Relaxed structures from a DFT study of Sc on Si's site at the quadruple Shockley stacking fault (4,4) on (0001) in SiC (P63mc); 4H polytype

They can include metastable forms, forms that only their symmetry keeps from distorting, and reference structures, such as a clean host or a free molecule. Many lattices were held, and may come from another functional. Learned potentials proposed many of the starting structures, and made any amorphous part.

A periodic cell with the fault and a point defect at one site (144 C, 1 Sc and 143 Si atoms, charge -1), relaxed in r2SCAN:
288
Lattice="9.2277 -5.3276 0 0 10.6552 0 0 0 30.1986" pbc="T T T"
Si 7.69 -2.665 0.01
Si 3.077 -0.001 0.01
Si 6.152 -0.001 0.013
Si 1.539 2.663 0.01
Si 4.614 2.662 0.011
Si 7.69 2.662 0.01
Si 0 5.326 0.011
Si 3.076 5.326 0.013
Si 6.152 5.326 0.01
Si 1.538 7.99 0.01
Si 4.614 7.99 0.011
Si 0 10.654 0.009
C 4.614 -2.665 1.905
C 7.69 -2.665 1.904
C 0 -0.001 1.904
C 3.076 -0.001 1.904
C 6.152 -0.001 1.906
C 1.538 2.663 1.904
C 4.614 2.663 1.905
C 7.69 2.662 1.904
C 0 5.326 1.905
C 3.076 5.326 1.906
C 6.152 5.327 1.904
C 1.538 7.99 1.904
Si 6.152 -3.553 2.526
Si 1.538 -0.889 2.525
Si 4.614 -0.889 2.526
Si 7.69 -0.889 2.526
Si 0 1.775 2.525
Si 3.076 1.775 2.526
Si 6.152 1.775 2.526
Si 1.538 4.438 2.526
Si 4.614 4.438 2.526
Si 7.69 4.439 2.525
Si 0 7.102 2.526
Si 3.076 7.102 2.526
C 6.152 -3.553 4.412
C 1.538 -0.889 4.412
C 4.614 -0.889 4.412
C 7.69 -0.889 4.412
C 0 1.775 4.412
C 3.076 1.775 4.412
C 6.152 1.775 4.412
C 1.538 4.438 4.412
C 4.614 4.439 4.412
C 7.69 4.439 4.412
C 0 7.102 4.412
C 3.076 7.103 4.412
Si 7.69 -4.441 5.043
Si 3.076 -1.777 5.043
Si 6.152 -1.777 5.043
Si 1.538 0.887 5.043
Si 4.614 0.887 5.043
Si 7.69 0.887 5.043
Si 0 3.55 5.043
Si 3.076 3.551 5.043
Si 6.152 3.551 5.043
Si 1.538 6.214 5.043
Si 4.614 6.215 5.043
Si 0 8.878 5.043
C 7.69 -4.44 6.933
C 3.076 -1.776 6.933
C 6.152 -1.777 6.933
C 1.538 0.887 6.933
C 4.614 0.887 6.933
C 7.69 0.887 6.933
C 0 3.551 6.933
C 3.076 3.551 6.933
C 6.152 3.551 6.933
C 1.538 6.215 6.933
C 4.614 6.215 6.933
C 0 8.879 6.933
Si 6.152 -3.553 7.56
Si 1.538 -0.889 7.56
Si 4.614 -0.889 7.559
Si 7.69 -0.889 7.559
Si 0 1.775 7.56
Si 3.076 1.775 7.56
Si 6.152 1.775 7.559
Si 1.538 4.439 7.559
Si 4.615 4.439 7.559
Si 7.69 4.439 7.56
Si 0 7.103 7.56
Si 3.076 7.103 7.559
C 6.152 -3.552 9.442
C 1.538 -0.888 9.443
C 4.614 -0.888 9.441
C 7.69 -0.889 9.441
C 0 1.775 9.442
C 3.076 1.776 9.442
C 6.152 1.776 9.441
C 1.538 4.439 9.441
C 4.615 4.439 9.441
C 7.69 4.439 9.443
C 0 7.103 9.442
C 3.076 7.104 9.441
Si 4.614 -2.664 10.072
Si 7.69 -2.664 10.073
Si 0 0 10.074
Si 3.076 0 10.073
Si 6.152 0 10.069
Si 1.538 2.663 10.073
Si 4.615 2.664 10.072
Si 7.69 2.664 10.073
Si 0 5.327 10.072
Si 3.076 5.327 10.069
Si 6.152 5.327 10.073
Si 1.538 7.991 10.073
C 6.152 0 11.948
C 3.076 5.328 11.948
C 4.614 -2.664 11.953
C 7.69 -2.664 11.954
C 0.001 0 11.955
C 3.077 0 11.954
C 1.539 2.664 11.954
C 4.615 2.664 11.953
C 7.69 2.664 11.954
C 0 5.327 11.953
C 6.152 5.328 11.954
C 1.538 7.991 11.954
Si 7.69 -4.44 12.588
Si 3.076 -1.776 12.587
Si 6.152 -1.774 12.582
Si 1.539 0.888 12.588
Si 4.617 0.887 12.582
Si 7.689 0.886 12.582
Si 0 3.551 12.587
Si 3.077 3.554 12.582
Si 6.153 3.552 12.587
Si 1.54 6.214 12.582
Si 4.612 6.215 12.582
Si 0 8.879 12.588
C 7.688 -4.438 14.467
C 3.076 -1.776 14.466
C 6.15 -1.771 14.459
C 1.541 0.889 14.467
C 4.619 0.888 14.459
C 7.688 0.884 14.459
C 0.001 3.551 14.466
C 3.079 3.556 14.459
C 6.153 3.552 14.466
C 1.541 6.212 14.459
C 4.61 6.215 14.459
C 0.001 8.877 14.467
Si 6.143 -3.546 15.092
Si 1.538 -0.888 15.108
Si 4.613 -0.886 15.103
Si 7.689 -0.89 15.103
Si 0.001 1.776 15.108
Si 3.086 1.782 15.092
Si 6.155 1.776 15.103
Si 1.54 4.437 15.103
Si 4.616 4.442 15.103
Si 7.691 4.44 15.108
Si 0.001 7.092 15.092
Si 3.074 7.103 15.103
C 6.13 -3.539 16.961
C 1.537 -0.887 16.993
C 4.61 -0.882 16.991
C 7.688 -0.894 16.991
C 0.001 1.774 16.993
C 3.099 1.789 16.961
C 6.16 1.777 16.991
C 1.541 4.433 16.991
C 4.619 4.445 16.991
C 7.692 4.441 16.993
C 0.001 7.078 16.961
C 3.07 7.104 16.991
Si 7.661 -4.423 17.613
Si 3.071 -1.773 17.625
Si 6.143 -1.774 17.623
Si 1.568 0.905 17.613
Si 4.621 0.895 17.622
Si 7.693 0.879 17.623
Si 0.001 3.545 17.625
Si 3.086 3.554 17.623
Si 6.158 3.555 17.625
Si 1.536 6.207 17.622
Si 4.608 6.222 17.623
Si 0.001 8.846 17.613
C 7.515 -4.339 19.436
C 1.714 0.989 19.436
C 0.001 8.677 19.436
C 3.07 -1.772 19.509
C 6.128 -1.752 19.51
C 4.648 0.896 19.51
C 7.681 0.855 19.51
C 0.001 3.544 19.509
C 3.101 3.576 19.51
C 6.159 3.555 19.509
C 1.548 6.183 19.51
C 4.581 6.224 19.51
Si 4.605 -2.659 20.133
Si 7.661 -2.652 20.124
Sc 0.001 0 20.145
Si 3.101 0.019 20.124
Si 6.152 0 20.136
Si 7.695 2.633 20.124
Si 1.568 2.675 20.124
Si 4.624 2.669 20.133
Si 0.001 5.317 20.133
Si 3.076 5.327 20.136
Si 6.128 5.347 20.124
Si 1.534 7.96 20.124
C 4.614 -2.664 22.028
C 7.691 -2.665 22.029
C 3.076 -0.001 22.029
C 6.152 0 22.032
C 1.538 2.663 22.029
C 4.615 2.664 22.028
C 7.69 2.664 22.029
C 0 5.326 22.028
C 3.076 5.327 22.032
C 6.153 5.327 22.029
C 1.539 7.992 22.029
C 0.001 -0.001 22.257
Si 6.155 -3.554 22.649
Si 3.074 1.774 22.649
Si 0.001 7.106 22.648
Si 1.537 -0.888 22.689
Si 4.613 -0.888 22.651
Si 7.691 -0.89 22.651
Si 0.001 1.774 22.689
Si 6.154 1.777 22.651
Si 1.538 4.437 22.651
Si 4.617 4.44 22.651
Si 7.692 4.44 22.689
Si 3.075 7.104 22.651
C 6.153 -3.553 24.546
C 4.616 -0.891 24.548
C 7.691 -0.886 24.548
C 3.075 1.774 24.546
C 6.149 1.774 24.548
C 1.537 4.442 24.548
C 4.612 4.436 24.548
C 0 7.104 24.546
C 3.079 7.102 24.548
C 1.559 -0.901 24.582
C 0.001 1.798 24.582
C 7.67 4.427 24.582
Si 7.691 -4.441 25.18
Si 3.085 -1.782 25.188
Si 6.155 -1.777 25.171
Si 1.538 0.887 25.18
Si 4.613 0.885 25.171
Si 7.689 0.889 25.171
Si 6.143 3.546 25.188
Si 0 3.561 25.188
Si 3.074 3.551 25.171
Si 1.54 6.217 25.171
Si 4.616 6.212 25.171
Si 0.001 8.879 25.18
C 7.689 -4.44 27.077
C 3.084 -1.781 27.083
C 6.154 -1.777 27.071
C 1.539 0.887 27.078
C 4.613 0.885 27.071
C 7.689 0.889 27.071
C 6.145 3.546 27.083
C 0 3.559 27.083
C 3.074 3.551 27.071
C 1.539 6.216 27.071
C 4.615 6.212 27.071
C 0 8.877 27.078
Si 6.152 -3.553 27.691
Si 1.541 -0.891 27.692
Si 4.617 -0.89 27.693
Si 7.69 -0.886 27.693
Si 0 1.777 27.692
Si 3.076 1.775 27.691
Si 6.15 1.773 27.693
Si 1.539 4.442 27.693
Si 4.611 4.437 27.693
Si 7.688 4.437 27.692
Si 0 7.103 27.691
Si 3.079 7.1 27.693
C 4.616 -0.889 29.583
C 7.689 -0.888 29.583
C 0 1.775 29.582
C 3.077 1.775 29.582
C 6.152 1.773 29.583
C 1.539 4.439 29.583
C 4.613 4.439 29.583
C 7.689 4.438 29.582
C 0 7.101 29.582
C 3.077 7.101 29.583
C 6.151 7.103 29.581
C 1.539 9.766 29.582

A periodic cell with the fault and a point defect at one site (144 C, 1 Sc and 143 Si atoms, charge -1), relaxed in r2SCAN:
288
Lattice="9.2277 -5.3276 0 0 10.6552 0 0 0 30.1986" pbc="T T T"
Si 7.684 -2.664 0.011
Si 0.001 0.001 0.003
Si 3.076 -0.047 0.003
Si 6.151 0.001 0.003
Si 9.225 0.006 0.011
Si 1.497 2.687 0.003
Si 4.654 2.687 0.003
Si 7.695 2.663 0.011
Si 3.076 5.326 0.003
Si 6.154 5.333 0.011
Si 1.535 7.987 0.011
Si 4.617 7.987 0.011
C 3.075 -0.232 1.818
C 1.337 2.78 1.818
C 4.814 2.78 1.818
C 7.651 -2.657 1.902
C 0.006 0.004 1.895
C 6.145 0.004 1.895
C 9.203 0.03 1.902
C 7.728 2.671 1.902
C 3.076 5.32 1.895
C 6.177 5.357 1.902
C 1.525 7.955 1.902
C 4.627 7.955 1.902
Si 6.152 -3.552 2.529
Si 9.197 -3.532 2.512
Si 4.612 -0.924 2.512
Si 7.682 -0.883 2.52
Sc 3.076 1.776 2.457
Si 6.182 1.795 2.512
Si 7.697 4.444 2.52
Si 1.506 4.456 2.512
Si 4.646 4.456 2.512
Si 0 7.103 2.529
Si 3.076 7.094 2.52
Si 1.539 9.731 2.512
C 6.151 -3.552 4.42
C 9.226 -3.552 4.413
C 4.614 -0.89 4.413
C 7.688 -0.887 4.414
C 6.153 1.776 4.413
C 1.537 4.441 4.413
C 4.614 4.441 4.413
C 7.691 4.44 4.414
C 0 7.103 4.42
C 3.076 7.102 4.414
C 1.537 9.766 4.413
C 3.076 1.775 4.597
Si 7.691 -4.438 5.042
Si 3.076 -1.774 5.04
Si 6.15 -1.776 5.043
Si 7.688 0.889 5.042
Si 0.002 3.551 5.04
Si 6.15 3.55 5.04
Si 1.537 6.213 5.043
Si 4.614 6.213 5.042
Si 0.001 8.88 5.042
Si 1.542 0.89 5.065
Si 4.61 0.89 5.065
Si 3.076 3.547 5.065
C 3.076 -1.774 6.943
C 6.154 -1.778 6.942
C 7.692 0.886 6.942
C 0.002 3.55 6.943
C 6.149 3.55 6.943
C 9.225 3.55 6.942
C 1.538 6.218 6.942
C 4.614 6.218 6.942
C 7.687 6.214 6.942
C 1.52 0.877 6.966
C 4.632 0.877 6.966
C 3.076 3.572 6.966
Si 3.076 1.775 7.548
Si 6.152 -3.552 7.56
Si 9.223 -3.555 7.568
Si 4.618 -0.891 7.568
Si 7.692 -0.89 7.56
Si 6.156 1.773 7.568
Si 1.538 4.444 7.568
Si 4.613 4.444 7.568
Si 7.688 4.438 7.56
Si 0 7.103 7.56
Si 3.076 7.105 7.56
Si 1.534 9.765 7.568
C 6.152 -3.553 9.454
C 9.224 -3.551 9.46
C 4.614 -0.893 9.46
C 7.689 -0.888 9.454
C 3.076 1.775 9.452
C 6.155 1.777 9.46
C 1.534 4.441 9.46
C 4.617 4.441 9.46
C 7.691 4.439 9.454
C 0 7.103 9.454
C 3.076 7.102 9.454
C 1.538 9.762 9.46
Si 7.688 -2.664 10.078
Si 0 -0.001 10.077
Si 3.076 0 10.075
Si 6.152 -0.001 10.077
Si 9.226 0 10.078
Si 1.538 2.663 10.075
Si 4.613 2.663 10.075
Si 7.691 2.664 10.078
Si 3.076 5.326 10.076
Si 6.154 5.327 10.078
Si 1.538 7.989 10.077
Si 4.614 7.989 10.078
C 7.689 -2.664 11.969
C 0 -0.001 11.969
C 3.076 -0.001 11.968
C 6.152 -0.001 11.969
C 9.227 0 11.969
C 1.538 2.663 11.968
C 4.614 2.663 11.968
C 7.691 2.663 11.969
C 3.076 5.327 11.969
C 6.153 5.327 11.969
C 1.538 7.989 11.969
C 4.614 7.989 11.969
Si 7.69 -4.441 12.59
Si 3.076 -1.777 12.589
Si 6.151 -1.777 12.59
Si 1.538 0.887 12.59
Si 4.614 0.887 12.59
Si 7.69 0.887 12.591
Si 0 3.551 12.59
Si 3.076 3.55 12.589
Si 6.152 3.551 12.589
Si 1.538 6.214 12.59
Si 4.614 6.214 12.59
Si 0.001 8.878 12.59
C 7.69 -4.441 14.479
C 3.076 -1.777 14.479
C 6.152 -1.777 14.479
C 1.538 0.887 14.479
C 4.614 0.887 14.479
C 7.69 0.887 14.48
C 0 3.551 14.479
C 3.076 3.551 14.479
C 6.152 3.551 14.479
C 1.538 6.215 14.479
C 4.614 6.214 14.479
C 0.001 8.879 14.479
Si 6.152 -3.553 15.108
Si 1.538 -0.889 15.108
Si 4.614 -0.889 15.108
Si 7.69 -0.889 15.108
Si 0 1.775 15.108
Si 3.076 1.775 15.108
Si 6.152 1.775 15.108
Si 1.538 4.439 15.108
Si 4.614 4.439 15.108
Si 7.69 4.439 15.108
Si 0 7.103 15.108
Si 3.076 7.103 15.108
C 6.152 -3.552 17
C 1.538 -0.888 17.001
C 4.614 -0.888 17.001
C 7.69 -0.888 17.001
C 0 1.775 17.001
C 3.076 1.776 17.001
C 6.152 1.775 17.001
C 1.538 4.439 17.001
C 4.614 4.439 17.001
C 7.69 4.439 17.001
C 0 7.103 17
C 3.076 7.103 17.001
Si 7.69 -4.44 17.625
Si 3.076 -1.776 17.625
Si 6.152 -1.776 17.625
Si 1.538 0.888 17.625
Si 4.614 0.888 17.625
Si 7.69 0.887 17.625
Si 0 3.551 17.625
Si 3.076 3.551 17.625
Si 6.152 3.551 17.625
Si 1.538 6.215 17.625
Si 4.614 6.215 17.625
Si 0 8.879 17.625
C 7.69 -4.44 19.51
C 3.076 -1.776 19.51
C 6.152 -1.776 19.51
C 1.538 0.888 19.51
C 4.614 0.888 19.51
C 7.69 0.888 19.51
C 0 3.552 19.51
C 3.076 3.552 19.51
C 6.151 3.552 19.51
C 1.538 6.216 19.51
C 4.614 6.216 19.51
C 0 8.879 19.51
Si 4.614 -2.663 20.138
Si 7.69 -2.664 20.138
Si 0 0 20.139
Si 3.076 0 20.139
Si 6.152 0 20.139
Si 1.538 2.664 20.139
Si 4.614 2.664 20.139
Si 7.689 2.664 20.138
Si 0 5.327 20.138
Si 3.076 5.328 20.139
Si 6.152 5.328 20.138
Si 1.538 7.992 20.138
C 4.614 -2.663 22.022
C 7.69 -2.664 22.022
C 0 0 22.022
C 3.076 0.001 22.023
C 6.152 0 22.022
C 1.538 2.664 22.023
C 4.613 2.664 22.023
C 7.689 2.664 22.022
C 0.001 5.328 22.022
C 3.076 5.328 22.022
C 6.151 5.328 22.022
C 1.538 7.992 22.021
Si 6.152 -3.551 22.651
Si 1.538 -0.887 22.653
Si 4.614 -0.887 22.653
Si 7.69 -0.888 22.651
Si 0 1.776 22.653
Si 3.076 1.776 22.654
Si 6.151 1.776 22.653
Si 1.538 4.44 22.653
Si 4.613 4.44 22.653
Si 7.689 4.44 22.651
Si 0 7.104 22.651
Si 3.076 7.104 22.651
C 6.152 -3.551 24.53
C 1.538 -0.887 24.535
C 4.614 -0.887 24.535
C 7.691 -0.888 24.53
C 0.001 1.776 24.535
C 3.076 1.776 24.535
C 6.151 1.776 24.535
C 1.539 4.44 24.535
C 4.613 4.44 24.535
C 7.689 4.44 24.53
C 0 7.104 24.53
C 3.076 7.105 24.53
Si 3.076 -1.776 25.17
Si 6.154 -1.776 25.167
Si 1.54 0.889 25.175
Si 4.612 0.889 25.175
Si 7.691 0.887 25.168
Si 0 3.552 25.17
Si 3.076 3.55 25.175
Si 6.152 3.552 25.17
Si 9.226 3.552 25.168
Si 1.538 6.218 25.168
Si 4.613 6.218 25.167
Si 7.688 6.215 25.167
C 3.076 -1.775 27.055
C 6.156 -1.777 27.051
C 1.539 0.889 27.063
C 4.612 0.889 27.063
C 7.693 0.886 27.051
C 0.001 3.552 27.055
C 3.076 3.55 27.063
C 6.151 3.552 27.054
C 9.223 3.551 27.051
C 1.539 6.22 27.051
C 4.613 6.22 27.051
C 7.686 6.213 27.051
Si 6.152 -3.551 27.686
Si 9.222 -3.554 27.683
Si 4.619 -0.891 27.683
Si 7.692 -0.889 27.688
Si 3.076 1.776 27.716
Si 6.157 1.773 27.683
Si 1.538 4.447 27.683
Si 4.614 4.447 27.683
Si 7.687 4.439 27.688
Si 0 7.104 27.686
Si 3.076 7.106 27.688
Si 1.533 9.764 27.683
C 6.152 -3.552 29.564
C 9.213 -3.557 29.552
C 4.626 -0.897 29.552
C 7.692 -0.889 29.57
C 3.076 1.776 29.614
C 6.166 1.77 29.552
C 7.688 4.439 29.57
C 1.536 4.455 29.552
C 4.616 4.455 29.552
C 0 7.104 29.564
C 3.076 7.106 29.57
C 1.526 9.758 29.552

A periodic cell with the fault and a point defect at one site (144 C, 1 Sc and 143 Si atoms, charge -1), relaxed in r2SCAN:
288
Lattice="9.2277 -5.3276 0 0 10.6552 0 0 0 30.1986" pbc="T T T"
Si 4.624 -2.669 0.002
Sc 0 0.001 0.01
Si 6.152 0.001 0.005
Si 4.604 2.659 0.002
Si 0 5.34 0.002
Si 3.076 5.328 0.005
C 4.616 -2.664 1.902
C 7.694 -2.661 1.903
C 3.077 -0.004 1.903
C 6.152 0.001 1.905
C 1.534 2.667 1.903
C 4.612 2.663 1.902
C 7.686 2.666 1.903
C 0 5.33 1.902
C 3.076 5.328 1.905
C 6.151 5.324 1.903
C 1.542 7.994 1.903
C 0 0 2.119
Si 6.156 -3.554 2.517
Si 4.614 -0.888 2.524
Si 7.691 -0.887 2.524
Si 3.072 1.774 2.517
Si 6.152 1.778 2.524
Si 1.537 4.44 2.524
Si 4.615 4.439 2.524
Si 0 7.109 2.517
Si 3.077 7.105 2.524
Si 1.538 -0.887 2.56
Si 0 1.776 2.56
Si 7.69 4.44 2.56
C 6.155 -3.553 4.415
C 4.617 -0.89 4.419
C 7.692 -0.884 4.419
C 3.074 1.775 4.415
C 6.148 1.776 4.419
C 1.537 4.444 4.419
C 4.612 4.437 4.419
C 0 7.107 4.415
C 3.08 7.103 4.419
C 1.557 -0.898 4.453
C 0 1.798 4.453
C 7.671 4.429 4.453
Si 6.155 -1.776 5.042
Si 4.612 0.886 5.042
Si 7.689 0.891 5.042
Si 3.073 3.552 5.042
Si 1.539 6.219 5.042
Si 4.616 6.214 5.042
Si 7.691 -4.44 5.052
Si 3.085 -1.78 5.059
Si 1.538 0.888 5.052
Si 6.144 3.547 5.059
Si 0 3.562 5.059
Si 0 8.881 5.052
C 7.69 -4.438 6.95
C 6.155 -1.775 6.942
C 1.54 0.889 6.95
C 4.613 0.887 6.942
C 7.689 0.891 6.942
C 3.074 3.552 6.942
C 1.54 6.218 6.942
C 4.616 6.214 6.942
C 0.001 8.879 6.95
C 3.084 -1.779 6.954
C 6.145 3.548 6.954
C 0.001 3.561 6.954
Si 6.153 -3.551 7.563
Si 1.541 -0.889 7.564
Si 4.618 -0.889 7.565
Si 7.69 -0.884 7.565
Si 0.001 1.779 7.564
Si 3.076 1.777 7.563
Si 6.15 1.775 7.565
Si 1.539 4.444 7.565
Si 4.612 4.439 7.565
Si 7.688 4.439 7.564
Si 0.001 7.104 7.563
Si 3.079 7.102 7.565
C 6.152 -3.551 9.454
C 1.539 -0.888 9.455
C 4.616 -0.887 9.456
C 7.689 -0.886 9.456
C 0.001 1.777 9.455
C 3.078 1.777 9.454
C 6.152 1.775 9.456
C 1.54 4.441 9.456
C 4.613 4.441 9.456
C 7.69 4.44 9.455
C 0.001 7.103 9.454
C 3.077 7.103 9.456
Si 4.615 -2.663 10.077
Si 7.69 -2.663 10.077
Si 0.001 0.001 10.076
Si 3.077 0.001 10.077
Si 6.153 0.001 10.079
Si 1.539 2.665 10.077
Si 4.615 2.664 10.077
Si 7.69 2.664 10.077
Si 0.001 5.328 10.077
Si 3.077 5.328 10.079
Si 6.152 5.328 10.077
Si 1.539 7.991 10.077
C 4.615 -2.663 11.967
C 7.691 -2.663 11.966
C 0.001 0.001 11.966
C 3.077 0.001 11.966
C 6.153 0 11.968
C 1.539 2.664 11.966
C 4.615 2.664 11.967
C 7.691 2.664 11.966
C 0.001 5.328 11.967
C 3.077 5.328 11.968
C 6.153 5.328 11.966
C 1.539 7.992 11.966
Si 7.691 -4.439 12.59
Si 3.077 -1.775 12.59
Si 6.153 -1.776 12.59
Si 1.539 0.888 12.59
Si 4.615 0.888 12.59
Si 7.691 0.888 12.59
Si 0.001 3.552 12.59
Si 3.077 3.552 12.59
Si 6.153 3.552 12.59
Si 1.539 6.216 12.59
Si 4.615 6.216 12.59
Si 0.001 8.88 12.59
C 7.691 -4.439 14.476
C 3.077 -1.776 14.476
C 6.153 -1.776 14.477
C 1.539 0.888 14.476
C 4.614 0.888 14.477
C 7.691 0.888 14.477
C 0.001 3.552 14.476
C 3.077 3.552 14.477
C 6.153 3.552 14.476
C 1.539 6.216 14.477
C 4.615 6.216 14.477
C 0.001 8.88 14.476
Si 6.153 -3.552 15.107
Si 1.539 -0.888 15.107
Si 4.615 -0.888 15.107
Si 7.691 -0.888 15.107
Si 0.001 1.776 15.107
Si 3.077 1.776 15.107
Si 6.152 1.776 15.107
Si 1.539 4.44 15.107
Si 4.615 4.44 15.107
Si 7.691 4.44 15.107
Si 0.001 7.104 15.107
Si 3.077 7.104 15.107
C 6.153 -3.552 16.997
C 1.538 -0.888 16.997
C 4.614 -0.888 16.997
C 7.69 -0.888 16.997
C 0.001 1.776 16.998
C 3.076 1.776 16.997
C 6.152 1.776 16.997
C 1.538 4.44 16.997
C 4.614 4.44 16.997
C 7.69 4.44 16.998
C 0 7.104 16.997
C 3.076 7.104 16.997
Si 7.69 -4.439 17.624
Si 3.076 -1.776 17.624
Si 6.152 -1.776 17.623
Si 1.538 0.888 17.624
Si 4.614 0.888 17.623
Si 7.69 0.888 17.623
Si 0 3.552 17.624
Si 3.076 3.552 17.623
Si 6.152 3.552 17.624
Si 1.538 6.216 17.623
Si 4.615 6.216 17.623
Si 0.001 8.88 17.624
C 7.69 -4.44 19.507
C 3.076 -1.776 19.507
C 6.152 -1.776 19.505
C 1.538 0.888 19.507
C 4.614 0.888 19.505
C 7.69 0.889 19.505
C 0 3.552 19.507
C 3.076 3.551 19.505
C 6.152 3.552 19.507
C 1.538 6.216 19.505
C 4.614 6.216 19.505
C 0 8.88 19.507
Si 4.615 -2.664 20.136
Si 7.69 -2.664 20.137
Si 0 0 20.138
Si 3.076 0 20.137
Si 6.152 0 20.134
Si 1.538 2.664 20.137
Si 4.614 2.664 20.136
Si 7.69 2.664 20.137
Si 0 5.328 20.136
Si 3.076 5.328 20.134
Si 6.152 5.328 20.137
Si 1.538 7.992 20.137
C 4.615 -2.664 22.017
C 7.69 -2.663 22.019
C 0 0 22.02
C 3.076 0 22.019
C 6.152 0.001 22.012
C 1.538 2.664 22.019
C 4.613 2.664 22.017
C 7.69 2.664 22.019
C 0 5.329 22.017
C 3.076 5.328 22.012
C 6.152 5.328 22.019
C 1.538 7.992 22.019
Si 4.616 -0.887 22.647
Si 7.688 -0.886 22.647
Si 6.151 1.774 22.647
Si 1.54 4.442 22.647
Si 4.612 4.441 22.647
Si 3.077 7.102 22.647
Si 6.152 -3.551 22.651
Si 1.538 -0.888 22.652
Si 0 1.776 22.652
Si 3.076 1.776 22.651
Si 7.69 4.44 22.652
Si 0 7.104 22.651
C 6.152 -3.551 24.531
C 1.54 -0.889 24.531
C 4.619 -0.887 24.524
C 7.687 -0.883 24.524
C 0 1.779 24.531
C 3.075 1.776 24.531
C 6.15 1.772 24.524
C 1.541 4.444 24.524
C 4.609 4.441 24.524
C 7.688 4.439 24.531
C 0 7.105 24.531
C 3.078 7.1 24.524
Si 7.69 -4.439 25.172
Si 3.086 -1.781 25.156
Si 6.155 -1.775 25.168
Si 1.538 0.888 25.173
Si 4.613 0.886 25.168
Si 7.688 0.891 25.168
Si 6.142 3.547 25.156
Si 0 3.564 25.156
Si 3.073 3.552 25.168
Si 1.539 6.219 25.168
Si 4.615 6.214 25.168
Si 0 8.88 25.173
C 3.098 -1.788 27.026
C 6.13 3.54 27.025
C 0 3.578 27.026
C 7.692 -4.44 27.057
C 6.159 -1.776 27.056
C 1.536 0.887 27.057
C 4.609 0.883 27.056
C 7.687 0.896 27.056
C 3.069 3.551 27.056
C 1.541 6.223 27.056
C 4.618 6.21 27.056
C 0 8.882 27.057
Si 6.158 -3.555 27.691
Si 1.567 -0.904 27.678
Si 4.621 -0.894 27.687
Si 7.693 -0.878 27.687
Si 0 1.81 27.678
Si 3.07 1.773 27.691
Si 6.143 1.775 27.687
Si 1.535 4.45 27.687
Si 4.608 4.433 27.687
Si 7.661 4.424 27.678
Si 0 7.112 27.691
Si 3.085 7.102 27.687
C 1.715 -0.99 29.5
C 0 1.981 29.5
C 7.513 4.338 29.5
C 6.16 -3.556 29.575
C 4.649 -0.897 29.573
C 7.681 -0.853 29.573
C 3.068 1.772 29.575
C 6.126 1.751 29.573
C 4.58 4.431 29.573
C 1.547 4.475 29.573
C 0 7.113 29.575
C 3.102 7.079 29.573
Si 7.698 -2.629 30.192
Si 3.102 -0.023 30.191
Si 1.53 2.699 30.192
Si 7.656 2.654 30.192
Si 6.126 5.304 30.192
Si 1.572 7.982 30.192
